Relaxed point defects in K2SiP2 (Ibam)

Each is one defect in a periodic cell, named by the atoms that it adds and removes. Nearby atoms may have rearranged, and its site needn't be the most stable one. Unless it was free, the lattice is the bulk crystal's, which may come from another functional.

One P vacancy (K48P47Si24, charge +3), relaxed in r2SCAN:
119
Lattice="10.3031 6.4887 -9.1419 -10.3031 6.4887 -9.1419 -6.8687 12.9775 6.0946" pbc="T T T"
Si -0.151 12.754 -16.442
P -1.119 14.254 -15.256
P 1.198 11.71 -15.162
K -2.523 10.959 -15.028
Si -3.424 19.472 -13.719
Si 0.065 13.055 -13.632
P -1.099 11.791 -12.215
P -5.74 14.225 -12.19
P 1.181 14.29 -12.172
K -5.767 17.568 -12.183
P -2.286 18.241 -12.198
P -4.566 20.701 -12.194
K -4.565 11.106 -12.133
K 2.399 11.065 -12.087
K -2.394 14.922 -12.112
Si -6.865 13.003 -10.657
Si 0.027 13.026 -10.651
Si -3.422 19.471 -10.671
P 1.134 11.752 -9.163
K -1.137 17.582 -9.193
P -9.13 20.707 -9.154
P -2.294 20.72 -9.155
P -2.27 7.728 -9.138
P 4.584 7.734 -9.144
K 1.109 8.393 -9.125
K 7.85 8.385 -9.148
K -5.517 8.508 -9.14
K -2.308 11.09 -9.116
K 4.549 11.085 -9.109
K -9.255 11.279 -9.138
P -5.763 11.729 -9.13
P -7.968 14.263 -9.13
P -1.101 14.264 -9.149
K -4.537 14.895 -9.118
K 2.398 14.879 -9.127
K -7.941 17.573 -9.147
P -4.537 18.217 -9.148
K -5.771 21.294 -9.123
Si -3.415 6.498 -7.613
Si 3.444 6.498 -7.619
Si -6.862 12.995 -7.608
Si 0.022 13 -7.625
Si -10.273 19.486 -7.624
Si -3.421 19.471 -7.628
K 0.912 17.453 -6.298
K -5.67 4.552 -6.064
K 1.093 4.646 -6.134
P 4.561 5.249 -6.086
P -2.289 5.264 -6.087
P -4.564 7.736 -6.094
P 2.316 7.743 -6.096
K -1.076 8.408 -6.083
K 5.695 8.432 -6.071
K -4.495 11.107 -6.077
K 2.344 11.071 -6.085
K -11.388 11.151 -6.063
P -8.003 11.746 -6.091
P 5.771 11.721 -6.097
P -1.107 11.761 -6.109
P -12.601 14.239 -6.095
P -5.737 14.228 -6.082
P 1.171 14.224 -6.106
K 4.541 14.806 -6.106
K -9.184 14.914 -6.106
K -2.347 14.875 -6.1
K -12.523 17.531 -6.126
K -5.764 17.575 -6.102
P -9.154 18.242 -6.093
P -2.292 18.235 -6.099
P -11.413 20.731 -6.101
P -4.55 20.717 -6.105
K -7.922 21.359 -6.066
K -1.161 21.409 -6.121
K -7.838 8.46 -5.94
Si -3.423 6.508 -4.563
Si 3.427 6.495 -4.568
Si -6.865 12.988 -4.568
Si 0.026 12.994 -4.578
Si -10.282 19.481 -4.575
Si -3.427 19.477 -4.576
K -1.078 4.675 -3.088
K -2.288 11.094 -3.076
P 1.142 11.737 -3.059
P -1.086 14.254 -3.059
K -11.394 14.897 -3.079
K -4.493 14.909 -3.097
K -7.935 17.586 -3.062
K -1.14 17.559 -3.054
P -4.549 18.235 -3.051
P 2.572 18.289 -3.054
P -4.546 5.252 -3.043
P 2.295 5.263 -3.025
P -2.298 7.755 -3.043
K -5.697 8.415 -3.006
K 1.108 8.423 -3.049
K -9.215 11.132 -3.031
P -5.734 11.743 -3.038
P -7.977 14.245 -3.036
K 2.374 14.827 -3.048
K -14.737 17.451 -3.048
P -11.461 18.275 -3.048
Si -3.413 6.491 -1.524
Si -6.834 13.012 -1.541
Si 0.027 12.986 -1.537
K -4.446 11.059 -0.101
K -9.235 14.922 -0.09
K -2.283 14.886 -0.06
P -2.283 5.236 -0.002
P -4.533 7.727 0.009
K -1.082 8.421 -0.015
P -7.96 11.78 0.03
P -1.106 11.76 -0.004
P -5.678 14.278 -0.028
Si -6.792 13.05 1.437
Si -3.406 6.486 1.529
K -4.4 14.957 2.88
P -5.659 11.708 2.971
P -7.974 14.258 3.057
Si -7.01 12.755 4.244

One P vacancy (K48P47Si24, charge +2, atomic moments summing to 0.4 μB), relaxed in r2SCAN:
119
Lattice="10.3031 6.4887 -9.1419 -10.3031 6.4887 -9.1419 -6.8687 12.9775 6.0946" pbc="T T T"
Si -0.072 12.852 -16.696
P 1.176 11.732 -15.277
P -1.092 14.261 -15.336
K -2.423 11.03 -15.179
Si 0.054 13.042 -13.75
Si -3.428 19.47 -13.714
P -1.093 11.773 -12.287
K -4.532 11.1 -12.189
K 2.374 11.067 -12.166
P -5.735 14.22 -12.181
P 1.161 14.263 -12.236
K -2.363 14.91 -12.18
K -5.768 17.565 -12.193
P -2.291 18.231 -12.192
P -4.567 20.704 -12.191
Si -6.864 12.985 -10.655
Si 0.016 13.004 -10.712
Si -3.424 19.468 -10.667
K -2.318 11.075 -9.15
P 1.122 11.741 -9.198
P -1.119 14.235 -9.195
K 2.362 14.874 -9.153
K -7.953 17.571 -9.153
K -1.116 17.571 -9.153
P -9.158 20.714 -9.157
P -2.273 7.719 -9.144
P 4.568 7.738 -9.141
K 1.104 8.388 -9.138
K 7.851 8.392 -9.138
K -5.554 8.472 -9.141
K 4.528 11.085 -9.135
K -9.247 11.214 -9.136
P -5.758 11.723 -9.124
P -7.975 14.237 -9.125
K -4.532 14.89 -9.135
P -4.546 18.221 -9.145
P -2.294 20.713 -9.147
K -5.771 21.318 -9.135
Si 0.002 12.984 -7.657
Si -3.419 6.49 -7.619
Si 3.44 6.493 -7.616
Si -6.865 12.983 -7.594
Si -10.289 19.475 -7.63
Si -3.424 19.47 -7.622
K 0.985 17.503 -6.164
K -5.699 4.562 -6.083
K 1.098 4.627 -6.114
P 4.57 5.249 -6.089
P -2.29 5.256 -6.092
P -4.56 7.734 -6.101
P 2.314 7.734 -6.089
K -1.081 8.401 -6.089
K 5.719 8.421 -6.082
K -11.394 11.138 -6.067
K -4.504 11.098 -6.072
K 2.337 11.074 -6.105
P -8 11.732 -6.074
P -1.123 11.743 -6.132
P 5.757 11.729 -6.095
P -12.612 14.232 -6.098
P -5.745 14.219 -6.061
P 1.139 14.22 -6.129
K 4.53 14.828 -6.112
K -9.193 14.898 -6.091
K -2.346 14.877 -6.11
K -12.558 17.539 -6.108
K -5.762 17.567 -6.1
P -9.157 18.237 -6.103
P -2.292 18.232 -6.095
P -11.418 20.72 -6.098
P -4.556 20.713 -6.101
K -7.939 21.364 -6.091
K -1.139 21.392 -6.102
K -7.883 8.431 -6.028
Si -3.427 6.499 -4.569
Si 3.438 6.49 -4.565
Si 0.004 12.979 -4.599
Si -10.284 19.469 -4.578
Si -3.429 19.472 -4.573
Si -6.869 12.974 -4.538
K -1.088 4.652 -3.072
K -2.32 11.076 -3.06
P 1.125 11.735 -3.069
P -1.113 14.227 -3.071
K 2.36 14.811 -3.057
K -11.393 14.883 -3.055
K -4.512 14.886 -3.057
K -1.167 17.538 -3.051
K -7.941 17.571 -3.056
P -11.449 18.251 -3.052
P -4.552 5.249 -3.049
P 2.305 5.247 -3.03
P -2.302 7.741 -3.045
K -5.723 8.399 -3.03
K 1.109 8.41 -3.045
K -9.214 11.112 -3.019
P -5.749 11.727 -2.998
P -7.987 14.225 -3.002
K -14.777 17.478 -3.042
P -4.556 18.229 -3.048
P 2.308 18.199 -3.049
Si -3.421 6.486 -1.524
Si -6.848 12.996 -1.483
Si 0.009 12.981 -1.54
P -2.291 5.232 0
P -4.552 7.725 0
K -1.092 8.407 -0.006
K -4.482 11.057 -0.031
P -1.12 11.746 -0.009
P -5.701 14.258 0.037
K -9.223 14.902 -0.02
K -2.292 14.888 -0.035
P -7.955 11.766 0.098
Si -3.422 6.485 1.523
Si -6.805 13.04 1.551
K -4.435 14.927 2.969
P -5.676 11.737 3.086
P -7.953 14.258 3.139
Si -6.968 12.82 4.478

One K vacancy (K47P48Si24, charge -1), relaxed in r2SCAN:
119
Lattice="10.3031 6.4887 -9.1419 -10.3031 6.4887 -9.1419 -6.8687 12.9775 6.0946" pbc="T T T"
Si -0.012 12.94 -16.773
K -2.353 11.069 -15.239
P 1.125 11.713 -15.233
P -1.14 14.197 -15.249
Si -0.01 12.965 -13.723
Si -3.437 19.44 -13.722
K -4.555 11.079 -12.172
K 2.321 11.075 -12.202
P -1.141 11.724 -12.192
P -5.744 14.216 -12.178
P 1.113 14.217 -12.201
K -2.342 14.885 -12.224
K -5.776 17.546 -12.178
P -2.302 18.211 -12.201
P -4.561 20.7 -12.192
Si -0.011 12.973 -10.674
Si -3.428 19.457 -10.676
Si -6.892 12.94 -10.647
P 4.564 7.728 -9.152
K -4.557 14.868 -9.152
K 2.319 14.887 -9.154
K -1.094 17.564 -9.161
K -5.766 21.355 -9.151
P -9.195 7.694 -9.141
P -2.318 7.738 -9.138
K -5.825 8.439 -9.129
K 1.088 8.376 -9.138
K 8.013 8.4 -9.143
K -2.356 11.085 -9.144
K 4.494 11.058 -9.141
P 1.112 11.725 -9.144
P -5.686 11.756 -9.14
P -8.001 14.212 -9.143
P -1.131 14.222 -9.146
K -7.975 17.53 -9.13
P -4.56 18.22 -9.144
P -9.181 20.692 -9.134
P -2.299 20.704 -9.148
Si -3.444 6.496 -7.606
Si 3.436 6.487 -7.622
Si -6.893 12.943 -7.637
Si -0.01 12.973 -7.62
Si -10.31 19.448 -7.608
Si -3.43 19.463 -7.624
K -11.224 11.097 -6.411
K -8.023 8.44 -6.186
K -5.78 4.6 -6.095
P 4.575 5.247 -6.109
P -2.309 5.25 -6.081
P -4.568 7.739 -6.088
P 2.31 7.734 -6.104
K -1.106 8.38 -6.074
K 5.779 8.395 -6.103
K -4.553 11.087 -6.109
K 2.321 11.065 -6.084
P -7.969 11.732 -6.065
P -1.139 11.728 -6.094
P 5.69 11.728 -6.076
P -12.628 14.196 -6.113
P -5.746 14.223 -6.113
P 1.113 14.216 -6.089
K -9.187 14.859 -6.113
K -2.364 14.867 -6.102
K 4.514 14.873 -6.081
K -12.655 17.55 -6.092
K -5.767 17.553 -6.094
K 1.089 17.561 -6.094
P -9.183 18.214 -6.076
P -2.303 18.221 -6.096
P -11.447 20.699 -6.094
P -4.567 20.705 -6.103
K -7.974 21.361 -6.096
K -1.09 21.379 -6.082
K 1.086 4.595 -6.046
Si -3.443 6.478 -4.558
Si 3.45 6.492 -4.571
Si -6.852 12.989 -4.57
Si -0.014 12.969 -4.566
Si -10.319 19.469 -4.56
Si -3.436 19.464 -4.575
P -4.616 5.247 -3.063
P 2.333 5.237 -3.073
K -5.805 8.401 -3.085
K -9.221 11.092 -3.094
K -11.4 14.873 -3.063
P -4.569 18.224 -3.051
P -2.329 7.716 -3.02
K 1.112 8.36 -3.023
K -2.349 11.055 -3.032
P -5.724 11.75 -3.031
P 1.117 11.72 -3.044
P -7.99 14.234 -3.038
P -1.139 14.208 -3.036
K -4.547 14.884 -3.049
K 2.33 14.853 -3.038
K -14.837 17.555 -3.045
K -7.976 17.569 -3.028
K -1.101 17.566 -3.046
P -11.45 18.233 -3.037
P 2.278 18.178 -3.048
K -0.931 4.614 -2.732
Si -3.517 6.489 -1.519
Si -6.868 12.984 -1.516
Si -0.009 12.958 -1.514
P -2.473 5.205 0
P -4.63 7.758 0.004
K -1.072 8.262 0.006
K -4.536 11.075 0.006
P -8.01 11.741 -0.002
P -1.121 11.697 0.01
P -5.738 14.219 0.02
K -9.185 14.907 0.029
K -2.354 14.867 0.032
Si -3.513 6.484 1.523
Si -6.873 12.968 1.532
P -5.742 11.716 3.046
P -8.01 14.197 3.058
K -4.591 14.931 3.132
Si -6.879 12.942 4.582

Si in place of one P atom (K48P47Si25, charge -1), relaxed in r2SCAN:
120
Lattice="10.3031 6.4887 -9.1419 -10.3031 6.4887 -9.1419 -6.8687 12.9775 6.0946" pbc="T T T"
Si 0.015 13.007 -16.771
K -2.316 11.083 -15.27
P 1.077 11.691 -15.185
P -1.174 14.179 -15.181
Si -0.035 12.944 -13.682
Si -3.433 19.462 -13.716
K -4.541 11.078 -12.195
K 2.316 11.078 -12.191
P -5.74 14.241 -12.206
P 1.11 14.202 -12.163
K -2.33 14.866 -12.188
K -5.774 17.575 -12.191
P -2.306 18.22 -12.19
P -4.559 20.711 -12.194
P -1.159 11.713 -12.129
Si -6.859 13.001 -10.675
Si -3.435 19.467 -10.668
Si -0.012 12.966 -10.639
P -5.709 11.782 -9.151
P -7.987 14.254 -9.153
K -5.774 21.375 -9.152
P -2.302 7.731 -9.142
P 4.552 7.732 -9.144
Si -9.125 7.854 -9.142
K -5.754 8.428 -9.144
K 1.09 8.39 -9.149
K 7.994 8.378 -9.146
K -2.337 11.079 -9.127
K 4.527 11.07 -9.141
K -9.216 11.16 -9.146
P 1.131 11.731 -9.112
P -1.132 14.22 -9.114
K -4.518 14.896 -9.15
K 2.323 14.881 -9.133
K -7.971 17.575 -9.142
K -1.086 17.569 -9.141
P -4.569 18.224 -9.145
P -9.182 20.708 -9.14
P -2.31 20.712 -9.143
Si -3.432 6.483 -7.618
Si 3.424 6.488 -7.621
Si -6.858 13.002 -7.63
Si -0.003 12.974 -7.597
Si -10.306 19.461 -7.615
Si -3.439 19.466 -7.621
K -5.817 4.614 -6.109
K 1.094 4.571 -6.079
P -2.307 5.236 -6.09
P 4.551 5.246 -6.097
P -4.555 7.731 -6.091
P 2.293 7.736 -6.103
K -8.011 8.367 -6.1
K -1.106 8.383 -6.097
K 5.789 8.376 -6.102
K -11.404 11.02 -6.131
K -4.55 11.075 -6.103
K 2.334 11.077 -6.086
P -1.136 11.728 -6.076
P 5.732 11.732 -6.094
P -7.992 11.751 -6.115
P -12.606 14.216 -6.098
P -5.73 14.24 -6.104
P 1.125 14.215 -6.075
K -9.211 14.878 -6.099
K -2.338 14.876 -6.088
K 4.528 14.885 -6.086
K -12.693 17.588 -6.08
K -5.776 17.571 -6.094
K 1.125 17.565 -6.059
P -9.175 18.216 -6.094
P -2.315 18.217 -6.096
P -11.43 20.706 -6.096
P -4.569 20.708 -6.097
K -7.973 21.376 -6.106
K -1.083 21.354 -6.096
Si -3.432 6.483 -4.568
Si 3.428 6.499 -4.576
Si -6.869 12.989 -4.592
Si -0.006 12.973 -4.557
Si -10.302 19.462 -4.57
Si -3.441 19.463 -4.572
K -5.797 8.384 -3.059
K -9.204 11.062 -3.079
P -5.738 11.739 -3.077
P -8.005 14.224 -3.072
K -11.402 14.882 -3.052
K -1.1 4.531 -3.011
P -4.572 5.244 -3.048
P 2.312 5.258 -3.049
P -2.302 7.725 -3.043
K 1.091 8.389 -3.049
K -2.349 11.072 -3.04
P 1.127 11.732 -3.036
P -1.141 14.216 -3.039
K -4.542 14.875 -3.046
K 2.329 14.902 -3.044
K -14.875 17.598 -3.047
K -7.969 17.562 -3.041
K -1.075 17.578 -3.048
P -11.418 18.212 -3.048
P -4.569 18.217 -3.048
P 2.295 18.215 -3.048
Si -6.881 12.968 -1.551
Si -3.448 6.492 -1.523
Si -0.008 12.975 -1.517
P -8.022 11.71 -0.062
P -2.326 5.252 0.001
P -4.58 7.737 -0.003
K -1.107 8.387 0.005
K -4.557 11.077 0.003
P -1.134 11.727 0.006
P -5.756 14.203 -0.027
K -9.203 14.867 -0.006
K -2.357 14.871 0.015
Si -3.447 6.493 1.522
Si -6.902 12.943 1.492
P -5.792 11.691 2.999
P -8.042 14.179 2.988
K -4.576 14.853 3.053
Si -6.855 13.008 4.581
